Relaxed point defects in BeCd4Te5 (R3m)

Each is one defect in a periodic cell, named by the atoms that it adds and removes. Nearby atoms may have rearranged, and its site needn't be the most stable one. Unless it was free, the lattice is the bulk crystal's, which may come from another functional.

One interstitial Cd atom (Be16Cd65Te80, charge +2), relaxed in r2SCAN+rVV10:
161
Lattice="-17.9165 0 0 -8.9582 -15.5161 0 -8.9582 5.172 18.5306" pbc="T T T"
Te -22.391 -12.93 0.565
Te -17.918 -12.933 0.566
Te -13.435 -12.936 0.587
Te -8.958 -12.936 0.586
Te -20.155 -9.058 0.564
Te -15.682 -9.057 0.553
Te -11.198 -9.055 0.595
Te -6.715 -9.057 0.551
Te -17.918 -5.171 0.586
Te -13.44 -5.173 0.593
Te -8.956 -5.175 0.593
Te -4.476 -5.173 0.586
Te -15.679 -1.295 0.587
Te -11.197 -1.292 0.554
Te -6.715 -1.297 0.587
Te -2.239 -1.295 0.6
Cd -22.475 -12.975 3.345
Cd -17.823 -12.993 3.347
Cd -20.146 -8.959 3.344
Cd -24.836 -8.944 3.315
Cd -15.494 -8.941 3.318
Cd -11.196 -1.536 3.319
Cd -26.887 -12.95 3.384
Cd -13.417 -12.947 3.386
Cd -11.204 -9.05 3.398
Cd -22.385 -5.157 3.383
Cd -13.438 -5.181 3.397
Cd -8.962 -5.184 3.397
Cd -17.922 -5.146 3.384
Cd -20.156 -1.293 3.406
Cd -15.695 -1.298 3.384
Cd -6.691 -1.306 3.385
Te -24.653 -14.237 4.49
Te -15.644 -14.248 4.495
Te -11.195 -14.229 4.482
Te -13.436 -10.375 4.489
Te -8.974 -10.377 4.49
Te -22.46 -10.301 4.478
Te -17.857 -10.323 4.484
Te -11.202 -6.469 4.475
Te -20.152 -6.444 4.49
Te -15.702 -6.446 4.492
Te -6.697 -6.45 4.489
Te -17.918 -2.582 4.481
Te -13.47 -2.588 4.492
Te -8.924 -2.59 4.493
Te -4.473 -2.593 4.482
Te -11.193 1.205 4.477
Cd -20.168 -11.651 5.496
Cd -26.894 -10.328 7.291
Cd -13.418 -10.326 7.289
Cd -24.661 -6.455 7.289
Cd -15.655 -6.453 7.294
Cd -11.2 -6.463 7.272
Cd -20.153 -6.429 7.283
Cd -22.394 -2.585 7.276
Cd -17.915 -2.58 7.276
Cd -13.435 -2.609 7.295
Cd -8.963 -2.612 7.295
Cd -20.153 1.295 7.276
Cd -15.7 1.282 7.283
Cd -6.685 1.276 7.289
Cd -22.505 -10.272 7.391
Cd -17.804 -10.282 7.395
Cd -11.192 1.162 7.391
Te -29.117 -11.642 8.337
Te -26.885 -7.754 8.34
Te -13.435 -7.754 8.341
Te -24.63 -3.876 8.339
Te -20.156 -3.862 8.342
Te -15.686 -3.874 8.343
Te -11.202 -3.887 8.344
Te -22.379 -0.009 8.344
Te -17.927 -0.003 8.342
Te -24.677 -11.662 8.36
Te -15.633 -11.668 8.365
Te -20.16 -11.638 8.39
Te -22.393 -7.7 8.363
Te -17.923 -7.708 8.362
Te -13.482 -0.021 8.362
Te -8.909 -0.025 8.364
Cd -29.115 -11.63 11.137
Cd -26.881 -7.752 11.137
Cd -13.431 -7.754 11.139
Cd -24.639 -3.876 11.139
Cd -20.155 -3.875 11.139
Cd -15.672 -3.877 11.143
Cd -11.196 -3.883 11.142
Cd -22.391 0.002 11.141
Cd -17.914 0.005 11.139
Cd -24.661 -11.622 11.166
Cd -15.651 -11.626 11.169
Cd -22.42 -7.735 11.17
Cd -17.892 -7.738 11.168
Cd -13.438 -0.021 11.167
Cd -8.954 -0.023 11.17
Cd -20.158 -11.628 11.385
Te -29.115 -9.051 12.188
Te -24.647 -9.044 12.201
Te -20.159 -9 12.212
Te -15.669 -9.046 12.2
Te -26.875 -5.171 12.189
Te -22.399 -5.154 12.202
Te -17.918 -5.157 12.201
Te -13.438 -5.172 12.189
Te -24.625 -1.296 12.2
Te -20.153 -1.292 12.186
Te -15.687 -1.295 12.2
Te -11.199 -1.301 12.201
Te -22.386 2.581 12.2
Te -17.929 2.584 12.199
Te -13.477 2.569 12.211
Te -8.923 2.566 12.209
Cd -29.114 -9.053 14.979
Cd -24.632 -9.053 14.995
Cd -15.681 -9.054 14.994
Cd -20.157 -9.045 15.029
Cd -26.872 -5.17 14.98
Cd -22.394 -5.171 14.996
Cd -17.917 -5.172 14.995
Cd -13.438 -5.171 14.98
Cd -24.635 -1.29 14.994
Cd -20.157 -1.293 14.977
Cd -15.676 -1.292 14.994
Cd -11.198 -1.286 14.995
Cd -22.396 2.586 14.994
Cd -17.915 2.585 14.993
Cd -13.442 2.586 15.026
Cd -8.956 2.585 15.024
Te -31.353 -10.343 16.038
Te -26.877 -10.344 16.038
Te -22.398 -10.344 16.049
Te -17.918 -10.344 16.048
Te -29.114 -6.466 16.031
Te -24.638 -6.466 16.038
Te -20.156 -6.458 16.049
Te -15.675 -6.467 16.036
Te -26.877 -2.588 16.036
Te -22.396 -2.585 16.037
Te -17.92 -2.585 16.035
Te -13.437 -2.589 16.037
Te -24.631 1.29 16.047
Te -20.157 1.29 16.036
Te -15.684 1.288 16.048
Te -11.2 1.293 16.047
Be -29.114 -6.467 18.442
Be -15.694 -6.479 18.449
Be -26.88 -2.568 18.449
Be -17.935 -2.578 18.448
Be -13.437 -2.569 18.449
Be -20.158 1.274 18.449
Be -31.373 -10.353 18.451
Be -26.857 -10.354 18.45
Be -22.392 -10.349 18.469
Be -17.923 -10.348 18.468
Be -24.621 -6.48 18.451
Be -20.158 -6.465 18.466
Be -22.384 -2.578 18.45
Be -24.638 1.292 18.464
Be -15.679 1.29 18.464
Be -11.2 1.299 18.467

Te in place of one Be atom (Be15Cd64Te81, charge +2), relaxed in r2SCAN+rVV10:
160
Lattice="-17.9165 0 0 -8.9582 -15.5161 0 -8.9582 5.172 18.5306" pbc="T T T"
Te -17.895 0.03 0.186
Te -22.344 -12.907 0.601
Te -17.919 -12.918 0.604
Te -13.488 -12.916 0.601
Te -20.142 -9.065 0.604
Te -15.696 -9.069 0.606
Te -11.245 -9.014 0.628
Te -6.676 -9.009 0.636
Te -17.926 -5.228 0.602
Te -13.42 -5.24 0.634
Te -8.964 -5.185 0.637
Te -4.506 -5.246 0.635
Te -11.133 -1.287 0.633
Te -6.799 -1.296 0.63
Te -8.94 -12.464 0.708
Te -15.258 -1.517 0.702
Te -2.678 -1.546 0.698
Cd -22.333 -12.91 3.41
Cd -17.902 -12.925 3.418
Cd -13.469 -12.91 3.413
Cd -20.132 -9.061 3.416
Cd -15.676 -9.06 3.421
Cd -17.904 -5.22 3.414
Cd -11.219 -9.051 3.455
Cd -24.583 -9.047 3.463
Cd -22.371 -5.213 3.458
Cd -13.431 -5.208 3.461
Cd -8.941 -5.179 3.464
Cd -20.224 -1.34 3.509
Cd -15.615 -1.325 3.539
Cd -11.159 -1.28 3.459
Cd -6.731 -1.28 3.454
Cd -26.864 -12.872 3.554
Te -24.6 -14.213 4.447
Te -11.21 -14.228 4.434
Te -17.92 -2.606 4.433
Te -20.134 -14.218 4.511
Te -15.675 -14.22 4.511
Te -22.361 -10.351 4.511
Te -17.907 -10.351 4.501
Te -13.445 -10.349 4.512
Te -8.946 -10.28 4.526
Te -20.132 -6.489 4.51
Te -15.675 -6.484 4.51
Te -11.183 -6.473 4.519
Te -6.706 -6.471 4.526
Te -13.375 -2.623 4.523
Te -8.948 -2.598 4.525
Te -4.535 -2.633 4.533
Cd -17.922 -2.577 7.237
Cd -20.157 1.295 7.24
Cd -26.882 -10.322 7.332
Cd -22.395 -10.337 7.312
Cd -17.924 -10.338 7.301
Cd -13.45 -10.339 7.316
Cd -24.632 -6.463 7.329
Cd -20.162 -6.467 7.311
Cd -15.686 -6.464 7.312
Cd -11.213 -6.464 7.322
Cd -22.419 -2.59 7.335
Cd -13.427 -2.589 7.327
Cd -8.965 -2.567 7.329
Cd -15.684 1.294 7.252
Cd -11.202 1.307 7.312
Cd -6.728 1.302 7.314
Te -29.123 -11.65 8.329
Te -24.641 -11.646 8.328
Te -20.15 -3.871 8.325
Te -15.697 -3.868 8.327
Te -22.39 0.012 8.33
Te -17.923 0.002 8.301
Te -13.452 0.009 8.332
Te -20.16 -11.628 8.375
Te -15.693 -11.63 8.374
Te -22.394 -7.761 8.376
Te -17.925 -7.76 8.368
Te -13.455 -7.759 8.372
Te -26.883 -7.743 8.37
Te -24.654 -3.88 8.376
Te -11.196 -3.881 8.37
Te -8.968 0.019 8.377
Cd -29.101 -11.645 11.124
Cd -24.649 -11.643 11.12
Cd -20.16 -3.869 11.116
Cd -15.675 -3.869 11.12
Cd -22.386 -0.012 11.122
Cd -17.915 -0.003 11.103
Cd -13.446 -0.009 11.124
Cd -15.656 -11.651 11.162
Cd -20.18 -11.648 11.163
Cd -26.871 -7.754 11.161
Cd -22.37 -7.772 11.171
Cd -13.454 -7.77 11.167
Cd -17.916 -7.738 11.156
Cd -24.642 -3.883 11.168
Cd -11.19 -3.878 11.161
Cd -8.96 0.033 11.172
Te -29.117 -9.064 12.186
Te -24.629 -9.063 12.186
Te -20.131 -9.068 12.249
Te -15.699 -9.065 12.237
Te -26.878 -5.177 12.217
Te -22.388 -5.175 12.189
Te -17.922 -5.156 12.192
Te -13.446 -5.172 12.185
Te -24.636 -1.285 12.189
Te -20.15 -1.293 12.19
Te -15.685 -1.292 12.191
Te -11.204 -1.284 12.189
Te -22.379 2.57 12.195
Te -17.917 2.573 12.192
Te -13.459 2.575 12.195
Te -8.963 2.617 12.255
Cd -29.085 -9.038 14.969
Cd -24.657 -9.036 14.969
Cd -20.319 -8.967 15.024
Cd -15.51 -8.961 15.011
Cd -26.867 -5.175 15
Cd -22.412 -5.172 14.972
Cd -13.394 -5.16 14.968
Cd -17.901 -5.147 14.972
Cd -24.637 -1.334 14.97
Cd -20.165 -1.304 14.982
Cd -15.664 -1.302 14.983
Cd -11.195 -1.33 14.971
Cd -8.957 2.379 15.028
Cd -22.366 2.571 14.978
Cd -17.911 2.594 14.984
Cd -13.461 2.569 14.975
Te -17.91 -10.349 15.937
Te -26.872 -10.345 16.049
Te -31.299 -10.368 16.065
Te -22.451 -10.376 16.067
Te -29.103 -6.471 16.05
Te -24.633 -6.469 16.05
Te -20.153 -6.413 16.066
Te -15.658 -6.412 16.062
Te -26.876 -2.594 16.052
Te -22.399 -2.599 16.05
Te -17.916 -2.577 16.053
Te -13.433 -2.594 16.052
Te -24.583 1.249 16.067
Te -11.248 1.244 16.07
Te -20.141 1.28 16.054
Te -15.687 1.279 16.056
Be -31.132 -10.317 18.473
Be -26.875 -10.316 18.471
Be -22.615 -10.345 18.479
Be -29.081 -6.451 18.47
Be -24.671 -6.456 18.47
Be -33.448 -6.29 18.471
Be -20.31 -6.3 18.467
Be -31.324 -2.613 18.473
Be -26.879 -2.629 18.472
Be -22.44 -2.614 18.47
Be -17.919 -2.561 18.462
Be -24.557 1.081 18.474
Be -11.296 1.089 18.476
Be -20.126 1.268 18.462
Be -15.716 1.262 18.465

One Be vacancy (Be15Cd64Te80, charge -2), relaxed in r2SCAN+rVV10:
159
Lattice="-17.9165 0 0 -8.9582 -15.5161 0 -8.9582 5.172 18.5306" pbc="T T T"
Te -22.363 -12.91 0.58
Te -17.918 -12.946 0.578
Te -13.473 -12.914 0.579
Te -8.96 -12.512 0.595
Te -20.166 -9.045 0.581
Te -15.664 -9.046 0.575
Te -11.206 -8.931 0.598
Te -6.714 -8.928 0.604
Te -17.917 -5.211 0.58
Te -13.335 -5.243 0.6
Te -8.958 -5.174 0.61
Te -4.587 -5.239 0.602
Te -15.317 -1.506 0.598
Te -2.602 -1.495 0.593
Te -11.09 -1.352 0.603
Te -6.83 -1.345 0.604
Cd -26.873 -12.864 3.338
Cd -20.211 -1.323 3.336
Cd -15.61 -1.326 3.343
Cd -22.379 -12.922 3.363
Cd -17.906 -12.931 3.372
Cd -13.445 -12.92 3.362
Cd -24.638 -9.061 3.419
Cd -11.175 -9.065 3.412
Cd -20.145 -9.048 3.372
Cd -15.664 -9.045 3.369
Cd -22.379 -5.155 3.414
Cd -17.905 -5.179 3.362
Cd -13.425 -5.157 3.414
Cd -8.946 -5.173 3.441
Cd -11.204 -1.296 3.416
Cd -6.698 -1.297 3.42
Te -24.644 -14.229 4.407
Te -11.187 -14.229 4.406
Te -17.916 -2.57 4.405
Te -20.147 -14.219 4.475
Te -15.675 -14.221 4.481
Te -22.381 -10.342 4.476
Te -17.907 -10.343 4.461
Te -13.435 -10.341 4.476
Te -8.951 -10.32 4.546
Te -20.144 -6.468 4.475
Te -15.668 -6.466 4.474
Te -11.193 -6.473 4.489
Te -6.701 -6.468 4.492
Te -13.405 -2.602 4.543
Te -8.952 -2.582 4.492
Te -4.497 -2.6 4.545
Cd -17.913 -2.569 7.2
Cd -20.142 1.291 7.2
Cd -15.685 1.289 7.203
Cd -26.886 -10.311 7.337
Cd -22.397 -10.337 7.27
Cd -17.926 -10.334 7.257
Cd -13.451 -10.337 7.272
Cd -24.621 -6.467 7.286
Cd -20.158 -6.462 7.27
Cd -15.678 -6.471 7.268
Cd -11.216 -6.468 7.282
Cd -22.424 -2.588 7.336
Cd -13.412 -2.591 7.336
Cd -8.961 -2.563 7.285
Cd -11.186 1.31 7.27
Cd -6.726 1.307 7.276
Te -29.131 -11.653 8.326
Te -24.637 -11.653 8.322
Te -20.141 -3.868 8.322
Te -15.695 -3.876 8.323
Te -22.387 0.025 8.326
Te -17.917 0.002 8.317
Te -13.443 0.023 8.325
Te -20.158 -11.626 8.362
Te -15.693 -11.626 8.36
Te -22.387 -7.761 8.365
Te -17.921 -7.756 8.358
Te -13.449 -7.76 8.368
Te -26.879 -7.723 8.368
Te -24.663 -3.888 8.368
Te -11.174 -3.892 8.37
Te -8.96 0.015 8.37
Cd -29.127 -11.647 11.127
Cd -24.619 -11.644 11.122
Cd -20.131 -3.884 11.121
Cd -15.689 -3.881 11.124
Cd -22.386 0.021 11.126
Cd -17.913 0.003 11.123
Cd -13.437 0.024 11.125
Cd -20.121 -11.616 11.172
Cd -15.706 -11.622 11.169
Cd -22.36 -7.773 11.175
Cd -17.899 -7.789 11.169
Cd -13.46 -7.77 11.178
Cd -26.87 -7.735 11.163
Cd -24.641 -3.885 11.163
Cd -11.179 -3.885 11.166
Cd -8.957 0.036 11.181
Te -29.108 -9.056 12.184
Te -24.633 -9.055 12.184
Te -26.87 -5.169 12.248
Te -22.385 -5.167 12.185
Te -17.912 -5.183 12.204
Te -13.44 -5.165 12.188
Te -24.626 -1.29 12.184
Te -20.153 -1.295 12.181
Te -15.672 -1.292 12.182
Te -11.205 -1.289 12.188
Te -22.405 2.593 12.206
Te -17.914 2.589 12.181
Te -13.427 2.597 12.204
Te -20.138 -9.05 12.288
Te -15.676 -9.059 12.296
Te -8.958 2.597 12.299
Cd -29.128 -9.045 14.987
Cd -24.634 -9.047 14.986
Cd -22.392 -5.184 14.988
Cd -17.915 -5.208 15.02
Cd -13.433 -5.183 14.992
Cd -24.637 -1.289 14.986
Cd -20.161 -1.299 14.988
Cd -15.663 -1.298 14.989
Cd -11.183 -1.287 14.991
Cd -22.426 2.604 15.023
Cd -17.914 2.597 14.988
Cd -13.404 2.602 15.02
Cd -19.983 -9.158 15.126
Cd -15.86 -9.158 15.135
Cd -26.871 -5.171 15.055
Cd -8.949 2.8 15.14
Te -31.352 -10.328 16.048
Te -26.881 -10.338 16.033
Te -22.408 -10.33 16.043
Te -20.173 -6.474 16.044
Te -15.66 -6.47 16.045
Te -22.399 -2.593 16.032
Te -17.914 -2.587 16.03
Te -13.427 -2.591 16.032
Te -24.645 1.276 16.049
Te -20.155 1.291 16.031
Te -15.678 1.293 16.032
Te -11.182 1.282 16.046
Te -29.115 -6.47 16.054
Te -24.63 -6.47 16.054
Te -26.87 -2.581 16.055
Te -17.925 -10.338 16.488
Be -29.174 -6.502 18.497
Be -24.578 -6.505 18.496
Be -20.032 -6.24 18.457
Be -15.805 -6.228 18.46
Be -22.344 -2.56 18.47
Be -13.491 -2.557 18.47
Be -26.875 -2.518 18.497
Be -17.92 -2.519 18.454
Be -24.376 1.279 18.466
Be -20.097 1.252 18.456
Be -15.741 1.259 18.457
Be -11.468 1.292 18.458
Be -22.263 4.944 18.464
Be -13.582 4.951 18.461
Be -17.92 5.109 18.472
